Relaxed structures from a DFT study of these cases:
- an O vacancy near the interface of monoclinic HfO2(001) on amorphous SiO2
- an O vacancy with added 2 H near the interface of monoclinic HfO2(001) on amorphous SiO2

They can include metastable forms and reference structures, such as a clean host or a free molecule. Learned potentials proposed many of the starting structures, and made any amorphous part.

A periodic cell (HHf50O178Si39, net moment 1 μB), relaxed in HSE06:
268
Lattice="11.4649 0 0 0.1224 11.5557 0 0 0 26.6217" pbc="T T T"
O 0.53 4.082 0.05
O 10.501 1.832 0.104
O 2.879 8.647 0.085
O 7.944 8.839 0.103
O 3.456 11.327 0.09
O 1.182 6.739 0.207
O 6.159 4.155 0.308
O 2.785 2.301 0.511
O 9.638 5.298 0.521
O 0.591 9.31 0.508
O 7.458 0.262 0.617
Hf 5.691 11.409 0.676
O 5.456 7.024 0.751
Hf 3.548 6.787 0.942
Hf 10.001 9.018 0.969
Hf 0.787 2.235 1.219
Hf 7.76 4.49 1.247
Hf 9.125 0.793 1.404
Hf 4.728 3.197 1.388
Hf 2.408 10.102 1.548
Hf 0.131 5.589 1.581
Hf 6.822 7.996 1.673
O 1.198 0.318 1.776
O 8.313 2.688 1.813
O 3.619 4.908 1.756
O 5.856 9.736 1.885
O 10.631 7.356 2.002
O 5.472 1.452 2.359
O 10.129 10.694 2.395
O 0.91 3.779 2.539
O 7.745 6.17 2.46
O 3.286 8.359 2.561
O 10.824 1.748 2.735
O 8.618 8.671 2.715
O 6.305 4.021 2.824
O 1.676 6.272 2.819
O 3.857 10.965 2.78
O 3.545 2.857 3.223
O 10.327 5.118 3.224
O 8.145 0.56 3.28
O 1.25 9.74 3.266
O 5.889 7.584 3.486
Hf 0.217 0.003 3.65
Hf 7.148 2.293 3.685
Hf 2.622 4.622 3.691
Hf 9.496 6.971 3.706
Hf 4.838 9.352 3.742
Hf 3.972 1.057 4.026
Hf 1.77 7.934 4.126
Hf 8.667 10.303 4.095
Hf 10.86 3.356 4.153
Hf 6.317 5.692 4.172
O 1.938 0.793 4.407
O 8.857 3.041 4.505
O 4.323 5.392 4.477
O 6.657 10.032 4.455
O 11.228 7.561 4.562
O 5.863 1.32 5.031
O 10.546 10.558 5.042
O 1.308 3.641 5.097
O 8.219 5.935 5.113
O 3.645 8.254 5.153
O 11.156 1.47 5.332
O 4.381 10.724 5.344
O 6.608 3.782 5.383
O 2.07 6.079 5.41
O 8.956 8.387 5.367
O 3.598 2.049 5.897
O 1.365 8.973 5.914
O 8.283 11.302 5.919
O 10.5 4.386 5.952
O 5.959 6.597 6.045
Hf 1.597 1.741 6.279
Hf 8.484 4.059 6.342
Hf 10.856 8.623 6.337
Hf 6.285 10.964 6.29
Hf 3.931 6.36 6.371
Hf 9.906 0.422 6.707
Hf 5.32 2.755 6.713
Hf 3.108 9.658 6.74
Hf 0.775 5.068 6.784
Hf 7.702 7.351 6.787
O 2.139 11.447 7.036
O 8.972 2.238 7.128
O 4.369 4.536 7.137
O 6.718 9.126 7.098
O 11.318 6.858 7.232
O 10.88 10.28 7.639
O 6.209 1.052 7.653
O 1.652 3.356 7.707
O 8.573 5.657 7.765
O 4.002 7.96 7.761
O 0.106 1.29 7.943
O 4.788 10.52 7.926
O 7.024 3.626 7.988
O 2.451 5.917 8.034
O 9.357 8.193 8.028
O 8.828 0.083 8.512
O 4.282 2.433 8.532
O 2.01 9.303 8.502
O 11.157 4.708 8.612
O 6.668 7.036 8.674
Hf 7.912 1.872 8.896
Hf 5.67 8.807 8.934
Hf 1.09 11.114 8.869
Hf 3.325 4.208 8.968
Hf 10.233 6.512 9.063
Hf 4.704 0.598 9.28
Hf 0.16 2.895 9.368
Hf 7.101 5.207 9.431
Hf 2.492 7.555 9.448
Hf 9.379 9.833 9.353
O 2.708 0.259 9.659
O 7.393 9.537 9.723
O 9.639 2.438 9.864
O 5.096 4.894 9.857
O 0.53 7.102 9.918
O 6.588 0.844 10.248
O 11.258 10.135 10.195
O 2.021 3.181 10.299
O 8.963 5.377 10.39
O 4.427 7.738 10.384
O 0.467 0.992 10.542
O 7.339 3.292 10.526
O 5.14 10.229 10.507
O 2.835 5.601 10.63
O 9.696 7.913 10.725
O 4.319 1.623 11.06
O 2.112 8.832 11.102
O 8.971 10.95 11.132
O 11.254 3.87 11.247
Hf 2.322 1.21 11.519
O 6.716 6.119 11.51
Hf 9.218 3.625 11.58
Hf 4.711 5.923 11.621
Hf 7.064 10.457 11.598
Hf 0.117 8.247 11.706
Hf 6.13 2.199 11.788
Hf 10.757 11.531 11.826
Hf 3.854 9.465 11.892
Hf 1.554 4.592 12.026
O 3.022 11.139 12.335
Hf 8.412 7.029 12.38
O 7.524 8.757 12.369
O 5.01 3.857 12.484
O 1.463 6.869 12.568
O 11.017 9.834 12.702
O 9.635 1.647 12.791
O 2.542 2.89 12.839
O 7.204 0.671 12.872
O 7.615 3.069 13.034
O 4.006 7.705 12.991
O 0.691 0.65 13.147
O 9.348 4.941 13.079
O 5.456 10.508 13.08
O 10.485 7.066 13.17
O 3.287 5.387 13.266
Si 3.997 3.108 13.535
O 4.78 1.601 13.591
Si 8.247 1.703 13.639
O 0.471 4.775 13.646
Si 2.717 6.879 13.583
Si 10.585 5.577 13.93
Si 5.032 0.054 14.227
O 1.602 9.821 14.263
O 8.073 6.925 14.359
Si 0.823 11.278 14.461
O 3.891 3.512 15.05
O 2.305 7.405 15.059
O 10.784 11.014 15.055
O 3.92 11.06 15.067
O 8.195 1.68 15.261
O 6.134 0.252 15.378
O 10.406 5.37 15.529
Si 1.616 8.798 15.531
O 8.969 9.099 15.553
O 1.507 0.403 15.713
Si 8.23 7.654 15.768
O 11.538 8.645 15.957
Si 10.354 9.767 16.007
Si 6.888 1.388 16.226
Si 2.898 11.126 16.296
O 5.998 2.742 16.428
O 6.774 7.854 16.415
Si 4.604 3.583 16.482
O 2.46 9.597 16.672
O 4.77 5.159 16.769
O 9.032 6.88 16.974
Si 10.257 5.836 17.066
O 3.532 2.969 17.509
O 10.23 10.316 17.503
O 3.407 0.325 17.562
O 0.157 6.549 17.559
O 7.202 0.778 17.688
O 4.579 7.708 17.653
Si 6.088 8.314 17.784
Si 4.202 6.15 17.923
O 6.323 9.899 17.874
O 2.624 5.997 18.122
O 10.019 4.672 18.212
Si 3.076 1.694 18.368
O 1.503 1.715 18.693
Si 7.033 11.087 18.71
Si 1.202 6.365 18.767
Si 10.064 10.589 19.069
O 4.978 5.659 19.249
O 6.658 7.69 19.18
O 10.744 0.379 19.435
O 8.469 10.7 19.37
O 1.322 7.718 19.621
O 3.976 1.732 19.689
Si 10.713 4.378 19.68
O 0.655 5.179 19.717
Si 0.386 1.47 19.843
O 10.748 9.392 19.923
O 5.95 11.394 19.864
O 11.02 2.834 19.989
Si 6.143 6.429 20.047
O 7.379 5.446 20.315
Si 0.727 8.918 20.493
O 1.821 10.123 20.451
Si 4.819 0.79 20.682
O 9.793 4.862 20.922
O 1.184 0.999 21.194
O 5.832 1.718 21.514
Si 8.327 5.01 21.547
O 5.465 6.823 21.474
O 3.8 11.549 21.548
Si 2.197 11.237 21.579
O 5.231 4.199 21.987
O 0.554 8.477 22.045
O 7.752 3.591 22.143
Si 6.25 3.002 22.372
Si 5.035 5.704 22.56
O 8.293 6.189 22.68
O 1.709 10.61 23.014
O 3.542 5.823 23.099
H 4.296 9.009 23.409
Si 0.747 9.331 23.402
O 6 5.848 23.848
O 6.063 2.476 23.901
O 10.775 9.807 23.943
Si 7.398 6.609 23.98
O 7.129 8.172 24.247
O 10.142 0.694 24.329
O 11.24 2.979 24.416
O 1.71 4.671 24.358
O 8.284 10.415 24.492
O 3.534 1.432 24.587
Si 3.218 5.172 24.554
O 1.335 8.41 24.592
O 10.713 5.494 24.756
Si 9.812 10.762 24.796
Si 4.81 2.432 24.898
O 4.143 3.889 24.926
Si 0.334 4.353 25.063
Si 11.1 1.607 25.207
O 8.151 6.027 25.294
Si 7.281 9.415 25.29
O 1.136 1.076 25.675
O 3.446 6.216 25.704
O 5.952 10.198 25.713
Si 9.688 6.21 25.771
Si 2.771 1.098 25.979
O 10.146 7.714 26.008
Si 1.381 8.218 26.189
O 5.212 1.831 26.368
O 9.976 10.759 26.413

A periodic cell (HHf50O178Si39, charge -1), relaxed in HSE06:
268
Lattice="11.4649 0 0 0.1224 11.5557 0 0 0 26.6217" pbc="T T T"
O 10.494 1.806 0.119
O 0.492 4.068 0.074
O 2.878 8.634 0.107
O 7.924 8.818 0.107
O 3.446 11.318 0.098
O 1.167 6.732 0.214
O 6.159 4.142 0.323
O 2.776 2.287 0.518
O 9.609 5.303 0.514
O 0.587 9.296 0.516
O 7.461 0.242 0.631
Hf 5.691 11.4 0.669
O 5.44 7.004 0.779
Hf 3.53 6.771 0.967
Hf 9.989 9.006 0.966
Hf 0.779 2.225 1.231
Hf 7.755 4.482 1.264
Hf 9.121 0.783 1.419
Hf 4.72 3.183 1.388
Hf 0.113 5.583 1.587
Hf 2.398 10.092 1.561
Hf 6.808 7.989 1.682
O 1.187 0.307 1.787
O 8.308 2.679 1.825
O 3.608 4.889 1.769
O 5.833 9.726 1.886
O 10.614 7.346 2.007
O 5.463 1.443 2.365
O 10.119 10.684 2.4
O 7.732 6.164 2.473
O 0.899 3.77 2.552
O 3.273 8.35 2.582
O 10.817 1.739 2.748
O 8.604 8.664 2.722
O 6.295 4.012 2.838
O 1.667 6.262 2.824
O 3.84 10.955 2.801
O 3.534 2.844 3.231
O 10.311 5.108 3.227
O 8.139 0.554 3.295
O 1.238 9.73 3.278
O 5.88 7.579 3.502
Hf 7.135 2.285 3.698
Hf 2.611 4.608 3.702
Hf 9.48 6.965 3.714
Hf 0.329 11.549 3.663
Hf 4.825 9.344 3.757
Hf 3.961 1.048 4.04
Hf 1.759 7.924 4.142
Hf 8.655 10.294 4.106
Hf 10.849 3.348 4.166
Hf 6.304 5.684 4.185
O 1.926 0.785 4.418
O 8.845 3.035 4.514
O 4.309 5.383 4.487
O 6.644 10.029 4.462
O 11.214 7.552 4.569
O 5.852 1.312 5.04
O 10.534 10.55 5.05
O 1.297 3.632 5.109
O 8.206 5.927 5.121
O 3.633 8.246 5.169
O 11.143 1.462 5.345
O 6.596 3.773 5.396
O 2.057 6.071 5.421
O 8.942 8.379 5.374
O 4.371 10.715 5.361
O 3.586 2.04 5.909
O 1.353 8.961 5.927
O 8.27 11.287 5.932
O 10.488 4.378 5.962
O 5.945 6.584 6.058
Hf 1.583 1.733 6.295
Hf 6.272 10.953 6.307
Hf 8.471 4.05 6.357
Hf 3.917 6.35 6.389
Hf 10.841 8.612 6.35
Hf 9.892 0.411 6.724
Hf 5.307 2.747 6.73
Hf 0.763 5.06 6.803
Hf 7.688 7.342 6.8
Hf 3.097 9.647 6.759
O 2.126 11.437 7.044
O 8.955 2.227 7.135
O 6.7 9.115 7.107
O 4.356 4.527 7.152
O 11.304 6.851 7.242
O 10.869 10.268 7.646
O 6.194 1.041 7.662
O 1.641 3.345 7.72
O 8.558 5.65 7.768
O 3.99 7.949 7.775
O 4.774 10.508 7.944
O 0.093 1.283 7.953
O 7.012 3.617 8.002
O 2.44 5.906 8.05
O 9.34 8.185 8.032
O 8.819 0.073 8.527
O 4.272 2.427 8.547
O 2.002 9.295 8.519
O 11.149 4.702 8.622
O 6.658 7.028 8.688
Hf 7.903 1.864 8.914
Hf 1.077 11.108 8.883
Hf 3.314 4.202 8.992
Hf 5.655 8.797 8.958
Hf 10.214 6.507 9.083
Hf 4.688 0.59 9.297
Hf 0.149 2.89 9.387
Hf 9.365 9.813 9.377
Hf 7.09 5.199 9.453
Hf 2.479 7.546 9.477
O 2.692 0.258 9.666
O 7.374 9.535 9.734
O 9.626 2.439 9.865
O 5.084 4.888 9.874
O 0.519 7.086 9.929
O 11.248 10.132 10.201
O 6.574 0.837 10.257
O 2.01 3.175 10.317
O 8.958 5.345 10.374
O 4.419 7.73 10.401
O 7.324 3.281 10.54
O 5.122 10.222 10.53
O 0.454 0.987 10.552
O 2.823 5.592 10.652
O 9.686 7.907 10.72
O 4.304 1.61 11.073
O 2.1 8.809 11.125
O 8.959 10.933 11.143
O 11.241 3.864 11.261
Hf 2.305 1.202 11.539
O 6.705 6.102 11.543
Hf 9.205 3.626 11.595
Hf 7.043 10.459 11.617
Hf 4.696 5.908 11.654
Hf 0.09 8.22 11.725
Hf 6.119 2.185 11.808
Hf 10.751 11.512 11.837
Hf 3.843 9.454 11.924
Hf 1.538 4.583 12.063
O 2.998 11.124 12.336
O 7.492 8.765 12.387
O 4.994 3.843 12.492
Hf 8.356 7.032 12.502
O 1.438 6.84 12.585
O 10.997 9.81 12.704
O 9.634 1.648 12.756
O 7.208 0.656 12.868
O 2.534 2.873 12.861
O 7.61 3.05 13.045
O 3.985 7.679 12.998
O 9.315 4.946 13.101
O 5.432 10.506 13.117
O 0.671 0.629 13.159
O 10.446 7.064 13.198
O 3.264 5.371 13.289
O 4.792 1.581 13.596
Si 8.262 1.682 13.63
Si 3.996 3.079 13.554
Si 2.694 6.865 13.608
O 0.428 4.761 13.665
Si 10.551 5.577 13.967
Si 5.041 0.047 14.285
O 1.59 9.814 14.272
O 7.983 6.95 14.427
Si 0.802 11.265 14.487
O 3.912 3.479 15.063
O 2.272 7.401 15.066
O 10.76 10.989 15.059
O 3.91 11.115 15.128
O 8.272 1.624 15.239
O 6.171 0.246 15.405
O 10.365 5.402 15.558
Si 1.592 8.795 15.552
O 8.953 9.073 15.566
O 1.479 0.403 15.727
Si 8.083 7.709 15.864
O 11.513 8.632 15.961
Si 10.321 9.748 16.035
Si 6.975 1.372 16.237
O 6.118 2.756 16.337
Si 2.864 11.133 16.348
O 6.619 7.991 16.409
Si 4.72 3.575 16.454
O 4.838 5.134 16.737
O 2.409 9.607 16.69
O 8.907 6.849 17.013
Si 10.174 5.855 17.104
O 3.722 2.932 17.515
O 4.478 7.617 17.542
O 10.226 10.312 17.526
O 3.293 0.328 17.642
O 11.533 6.576 17.611
O 7.32 0.849 17.708
H 4.958 9.786 17.683
Si 5.886 8.637 17.768
Si 4.172 6.113 17.868
O 2.568 5.87 18.043
O 7.215 9.765 17.98
O 9.994 4.633 18.207
Si 3.19 1.741 18.419
Si 1.197 6.325 18.741
O 1.668 2.037 18.815
Si 7.359 11.118 18.761
Si 10.261 10.694 19.081
O 4.894 5.625 19.241
O 6.307 7.879 19.232
O 11.138 0.382 19.26
O 1.387 7.675 19.606
O 8.783 11.119 19.573
O 4.141 1.682 19.696
Si 10.686 4.36 19.683
O 0.621 5.17 19.722
O 6.117 11.335 19.808
Si 0.551 1.563 19.875
O 10.889 9.457 19.928
Si 5.983 6.536 20.006
O 11.022 2.822 20.071
O 7.304 5.626 20.282
Si 0.844 8.903 20.474
O 1.967 10.08 20.458
Si 4.985 0.704 20.647
O 9.718 4.885 20.87
O 1.34 0.997 21.204
O 5.958 1.654 21.517
Si 8.251 5.105 21.471
O 5.323 6.8 21.483
O 3.948 11.485 21.529
Si 2.336 11.21 21.566
O 5.138 4.128 21.976
O 0.643 8.469 22.035
O 7.686 3.686 22.089
Si 6.237 2.995 22.34
Si 4.976 5.646 22.537
O 8.275 6.248 22.65
O 1.815 10.594 23.008
O 3.505 5.771 23.139
Si 0.823 9.334 23.382
O 5.991 5.78 23.801
O 6.054 2.482 23.886
Si 7.359 6.593 23.948
O 10.848 9.826 23.923
O 10.12 0.679 24.341
O 7.044 8.142 24.265
O 11.199 2.968 24.439
O 1.707 4.612 24.415
O 8.319 10.331 24.472
O 3.535 1.421 24.594
Si 3.21 5.137 24.595
O 1.365 8.408 24.599
O 10.713 5.493 24.765
Si 9.836 10.723 24.781
Si 4.818 2.417 24.897
O 4.143 3.869 24.994
Si 0.309 4.334 25.083
Si 11.081 1.588 25.216
O 8.136 6.021 25.259
Si 7.273 9.386 25.282
O 1.127 1.07 25.676
O 3.431 6.197 25.734
O 5.965 10.211 25.703
Si 9.662 6.207 25.756
Si 2.763 1.087 25.98
O 10.127 7.711 26.002
Si 1.385 8.21 26.192
O 5.221 1.811 26.369
O 9.979 10.728 26.403
